Crystal record: CoCu3In6 (P3m1)

The starting structure is a guess, made by putting other elements into another crystal's structure, and relaxing or resizing it with learned potentials.

Method
Our DFT code relaxed the cell in r2SCAN, with our DFT code's soft PAW datasets, plane waves to 500 eV, Gaussian smearing of 0.1 eV. A copy was also relaxed with PBEsol (our DFT code) and the machine-learned potential MACE-MPA-0.

Computing times, on virtual CPUs of a shared Intel Xeon server
Method | k-points | One run
r2SCAN (our DFT code) | 8×8×3 | 1.9 min on 1 CPU
r2SCAN (VASP) | 8×8×3 | not given
PBEsol (our DFT code) | 8×8×3 | 59 s on 1 CPU
r2SCAN+rVV10 (our DFT code) | 8×8×3 | 2 min on 1 CPU
HSE06 (our DFT code) | 8×8×3 | 1.9 min on 8 CPUs
MACE-MPA-0 | n/a | under 1 s on 1 CPU
One run is the wall time to compute the 10-atom cell from scratch, at fixed geometry with those k-points, plus any analysis of its bands, orbitals and charges, which differs between methods.

The properties listed below are for a state with no moment on Co. The density of states is a broadened average over interpolated bands, and can be 20% or more from the value at the Fermi level itself.

Structure
The crystal is trigonal (P3m1). Its primitive cell in POSCAR format:
CoCu3In6
1.0
4.4777 0 0
-2.2389 3.8778 0
0 0 10.6834
Co Cu In
1 3 6
Direct
0 0 0.9991
0 0 0.4934
0.3333 0.6667 0.1382
0.3333 0.6667 0.6383
0 0 0.2396
0 0 0.752
0.3333 0.6667 0.3864
0.3333 0.6667 0.8917
0.6667 0.3333 0.0467
0.6667 0.3333 0.5688

Properties
Property | Method and value
Formation energy (eV/atom) | r2SCAN gives 0.001, PBEsol gives 0.005, MACE-MPA-0 gives 0.033
Volume per atom (Å³) | r2SCAN gives 18.55, PBEsol gives 18.25, MACE-MPA-0 gives 19.35
Bulk modulus (GPa) | PBEsol gives 91, MACE-MPA-0 gives 74
Density of states at E_F (states/eV per atom) | r2SCAN gives 0.31, PBEsol gives 0.33
Highest phonon at Γ (cm⁻¹) | PBEsol gives 223, MACE-MPA-0 gives 186

It has no band gap in r2SCAN. It has none in HSE06 either.

Stability
At 0 K, PBEsol finds no imaginary vibration at the zone centre.